Relaxed crystal structures

Sr2Mn(CO3)F5 (P21/c), relaxed in r2SCAN+U:
{"group": "P2_1/c", "cell": {"a": 5.539, "b": 8.881, "c": 13.715, "beta": 106.89}, "sites": [["Sr", "4e", 0.1965, 0.1441, 0.4118], ["Sr", "4e", 0.1929, 0.6097, 0.4031], ["Mn", "4e", 0.3094, 0.1249, 0.6705], ["C", "4e", 0.3184, 0.621, 0.64], ["O", "4e", 0.0862, 0.62, 0.5864], ["O", "4e", 0.3631, 0.6233, 0.7387], ["O", "4e", 0.495, 0.6197, 0.598], ["F", "4e", 0.0156, 0.6276, 0.9296], ["F", "4e", 0.1653, 0.5537, 0.2281], ["F", "4e", 0.1902, 0.2171, 0.2348], ["F", "4e", 0.3921, 0.2136, 0.0732], ["F", "4e", 0.4128, 0.5133, 0.084]]}

NaMnOF2 (Cmcm), relaxed in r2SCAN+U:
{"group": "Cmcm", "cell": {"a": 3.566, "b": 5.558, "c": 12.121}, "sites": [["Na", "4a", 0, 0, 0], ["Mn", "4c", 0, 0.3464, 0.25], ["O", "4c", 0, 0.9607, 0.25], ["F", "8f", 0, 0.3479, 0.0945]]}

NaFeOF2 (P63/mmc), relaxed in r2SCAN+U:
{"group": "P6_3/mmc", "cell": {"a": 3.338, "c": 12.574}, "sites": [["Na", "2a", 0, 0, 0], ["Fe", "2c", "1/3", "2/3", 0.25], ["O", "2b", 0, 0, 0.25], ["F", "4f", "1/3", "2/3", 0.0948]]}

Na5MnOF5 (R3m), relaxed in r2SCAN+U:
{"group": "R3m", "cell": {"a": 3.256, "c": 48.81}, "sites": [["O", "3a", 0, 0, 0], ["Mn", "3a", 0, 0, 0.3502], ["F", "3a", 0, 0, 0.3914], ["Na", "3a", 0, 0, 0.7499], ["F", "3a", 0, 0, 0.111], ["Na", "3a", 0, 0, 0.4709], ["F", "3a", 0, 0, 0.8319], ["Na", "3a", 0, 0, 0.1918], ["F", "3a", 0, 0, 0.5529], ["Na", "3a", 0, 0, 0.9127], ["F", "3a", 0, 0, 0.2738], ["Na", "3a", 0, 0, 0.6337]]}

Na9ZnMn2O3F9 (R3m), relaxed in r2SCAN+U:
{"group": "R3m", "cell": {"a": 3.262, "c": 96.682}, "sites": [["O", "3a", 0, 0, 0], ["Mn", "3a", 0, 0, 0.6753], ["O", "3a", 0, 0, 0.6967], ["Zn", "3a", 0, 0, 0.0365], ["O", "3a", 0, 0, 0.0568], ["Mn", "3a", 0, 0, 0.7311], ["F", "3a", 0, 0, 0.7519], ["Na", "3a", 0, 0, 0.4313], ["F", "3a", 0, 0, 0.1119], ["Na", "3a", 0, 0, 0.792], ["F", "3a", 0, 0, 0.4726], ["Na", "3a", 0, 0, 0.1527], ["F", "3a", 0, 0, 0.8332], ["Na", "3a", 0, 0, 0.5134], ["F", "3a", 0, 0, 0.1939], ["Na", "3a", 0, 0, 0.8741], ["F", "3a", 0, 0, 0.5546], ["Na", "3a", 0, 0, 0.2348], ["F", "3a", 0, 0, 0.9153], ["Na", "3a", 0, 0, 0.5955], ["F", "3a", 0, 0, 0.276], ["Na", "3a", 0, 0, 0.9561], ["F", "3a", 0, 0, 0.6367], ["Na", "3a", 0, 0, 0.3168]]}

Na4LiMnOF5 (R3m), relaxed in r2SCAN+U:
{"group": "R3m", "cell": {"a": 3.262, "c": 48.076}, "sites": [["O", "3a", 0, 0, 0], ["Mn", "3a", 0, 0, 0.6816], ["F", "3a", 0, 0, 0.7241], ["Na", "3a", 0, 0, 0.0816], ["F", "3a", 0, 0, 0.4445], ["Na", "3a", 0, 0, 0.8034], ["F", "3a", 0, 0, 0.1663], ["Na", "3a", 0, 0, 0.5252], ["F", "3a", 0, 0, 0.8881], ["Na", "3a", 0, 0, 0.247], ["F", "3a", 0, 0, 0.6099], ["Li", "3a", 0, 0, 0.9628]]}

Na4LiF5 (P3m1), relaxed in r2SCAN+U:
{"group": "P3m1", "cell": {"a": 3.223, "c": 13.287}, "sites": [["F", "1a", 0, 0, 0], ["Na", "1b", "1/3", "2/3", 0.0902], ["F", "1c", "2/3", "1/3", 0.1981], ["Na", "1a", 0, 0, 0.2915], ["F", "1b", "1/3", "2/3", 0.3993], ["Na", "1c", "2/3", "1/3", 0.4926], ["F", "1a", 0, 0, 0.6003], ["Na", "1b", "1/3", "2/3", 0.6936], ["F", "1c", "2/3", "1/3", 0.8018], ["Li", "1a", 0, 0, 0.8723]]}

Na6Mn2GaO3F7 (P3m1), relaxed in r2SCAN+U:
{"group": "P3m1", "cell": {"a": 3.333, "c": 24.721}, "sites": [["Ga", "1a", 0, 0, -0.0001], ["O", "1b", "1/3", "2/3", -0.0001], ["O", "1a", 0, 0, 0.0787], ["Mn", "1b", "1/3", "2/3", 0.1063], ["F", "1b", "1/3", "2/3", 0.1872], ["Na", "1c", "2/3", "1/3", 0.2369], ["F", "1a", 0, 0, 0.2896], ["Na", "1b", "1/3", "2/3", 0.3423], ["F", "1c", "2/3", "1/3", 0.3948], ["Na", "1a", 0, 0, 0.4474], ["F", "1b", "1/3", "2/3", 0.5], ["Na", "1c", "2/3", "1/3", 0.5526], ["F", "1a", 0, 0, 0.6052], ["Na", "1b", "1/3", "2/3", 0.6578], ["F", "1c", "2/3", "1/3", 0.7104], ["Na", "1a", 0, 0, 0.7632], ["F", "1b", "1/3", "2/3", 0.8126], ["Mn", "1b", "1/3", "2/3", 0.8936], ["O", "1a", 0, 0, 0.9211]]}

Na6Mn2AlO3F7 (P3m1), relaxed in r2SCAN+U:
{"group": "P3m1", "cell": {"a": 3.287, "c": 24.814}, "sites": [["Al", "1a", 0, 0, -0.0001], ["O", "1b", "1/3", "2/3", -0.0001], ["O", "1a", 0, 0, 0.0748], ["Mn", "1b", "1/3", "2/3", 0.1042], ["F", "1b", "1/3", "2/3", 0.1848], ["Na", "1c", "2/3", "1/3", 0.235], ["F", "1a", 0, 0, 0.2881], ["Na", "1b", "1/3", "2/3", 0.3411], ["F", "1c", "2/3", "1/3", 0.394], ["Na", "1a", 0, 0, 0.447], ["F", "1b", "1/3", "2/3", 0.5], ["Na", "1c", "2/3", "1/3", 0.5529], ["F", "1a", 0, 0, 0.6059], ["Na", "1b", "1/3", "2/3", 0.6589], ["F", "1c", "2/3", "1/3", 0.7118], ["Na", "1a", 0, 0, 0.765], ["F", "1b", "1/3", "2/3", 0.815], ["Mn", "1b", "1/3", "2/3", 0.8957], ["O", "1a", 0, 0, 0.925]]}

Na8ZnMn2O3F8 (P3m1), relaxed in r2SCAN+U:
{"group": "P3m1", "cell": {"a": 3.261, "c": 29.593}, "sites": [["O", "1a", 0, 0, 0], ["Mn", "1b", "1/3", "2/3", 0.0281], ["O", "1b", "1/3", "2/3", 0.098], ["Zn", "1a", 0, 0, 0.1192], ["O", "1a", 0, 0, 0.1858], ["Mn", "1c", "2/3", "1/3", 0.2106], ["F", "1c", "2/3", "1/3", 0.2785], ["Na", "1a", 0, 0, 0.3203], ["F", "1b", "1/3", "2/3", 0.3657], ["Na", "1c", "2/3", "1/3", 0.4098], ["F", "1a", 0, 0, 0.4551], ["Na", "1b", "1/3", "2/3", 0.4991], ["F", "1c", "2/3", "1/3", 0.5444], ["Na", "1a", 0, 0, 0.5885], ["F", "1b", "1/3", "2/3", 0.6338], ["Na", "1c", "2/3", "1/3", 0.6779], ["F", "1a", 0, 0, 0.7232], ["Na", "1b", "1/3", "2/3", 0.7673], ["F", "1c", "2/3", "1/3", 0.8125], ["Na", "1a", 0, 0, 0.8566], ["F", "1b", "1/3", "2/3", 0.9019], ["Na", "1c", "2/3", "1/3", 0.9461]]}

Na8ZnMn2O3F8 (P3m1), relaxed in HSE06:
{"group": "P3m1", "cell": {"a": 3.282, "c": 29.794}, "sites": [["O", "1a", 0, 0, 0], ["Mn", "1b", "1/3", "2/3", 0.0268], ["O", "1b", "1/3", "2/3", 0.0961], ["Zn", "1a", 0, 0, 0.117], ["O", "1a", 0, 0, 0.1835], ["Mn", "1c", "2/3", "1/3", 0.2072], ["F", "1c", "2/3", "1/3", 0.2746], ["Na", "1a", 0, 0, 0.3165], ["F", "1b", "1/3", "2/3", 0.3624], ["Na", "1c", "2/3", "1/3", 0.4065], ["F", "1a", 0, 0, 0.4522], ["Na", "1b", "1/3", "2/3", 0.4963], ["F", "1c", "2/3", "1/3", 0.542], ["Na", "1a", 0, 0, 0.5861], ["F", "1b", "1/3", "2/3", 0.6318], ["Na", "1c", "2/3", "1/3", 0.6759], ["F", "1a", 0, 0, 0.7217], ["Na", "1b", "1/3", "2/3", 0.7658], ["F", "1c", "2/3", "1/3", 0.8115], ["Na", "1a", 0, 0, 0.8556], ["F", "1b", "1/3", "2/3", 0.9013], ["Na", "1c", "2/3", "1/3", 0.9454]]}

Na8ZnMn2O3F8 (Cm), relaxed in r2SCAN+U:
{"group": "Cm", "cell": {"a": 50.326, "b": 3.186, "c": 3.176, "beta": 93.49}, "sites": [["Na", "2a", 0, 0, 0], ["Na", "2a", 0.0922, 0, 0.0875], ["Na", "2a", 0.1844, 0, 0.1764], ["Na", "2a", 0.2766, 0, 0.2654], ["Na", "2a", 0.546, 0, 0.543], ["Na", "2a", 0.6383, 0, 0.6319], ["Na", "2a", 0.7305, 0, 0.7209], ["Na", "2a", 0.8229, 0, 0.81], ["Zn", "2a", 0.4544, 0, 0.4887], ["Mn", "2a", 0.3698, 0, 0.3523], ["Mn", "2a", 0.9128, 0, 0.9188], ["O", "2a", 0.4132, 0, 0.4078], ["O", "2a", 0.8692, 0, 0.8542], ["O", "2a", 0.9552, 0, 0.9259], ["F", "2a", 0.0462, 0, 0.0431], ["F", "2a", 0.1383, 0, 0.132], ["F", "2a", 0.2306, 0, 0.221], ["F", "2a", 0.3229, 0, 0.3102], ["F", "2a", 0.4996, 0, 0.497], ["F", "2a", 0.5922, 0, 0.5875], ["F", "2a", 0.6844, 0, 0.6765], ["F", "2a", 0.7767, 0, 0.7655]]}
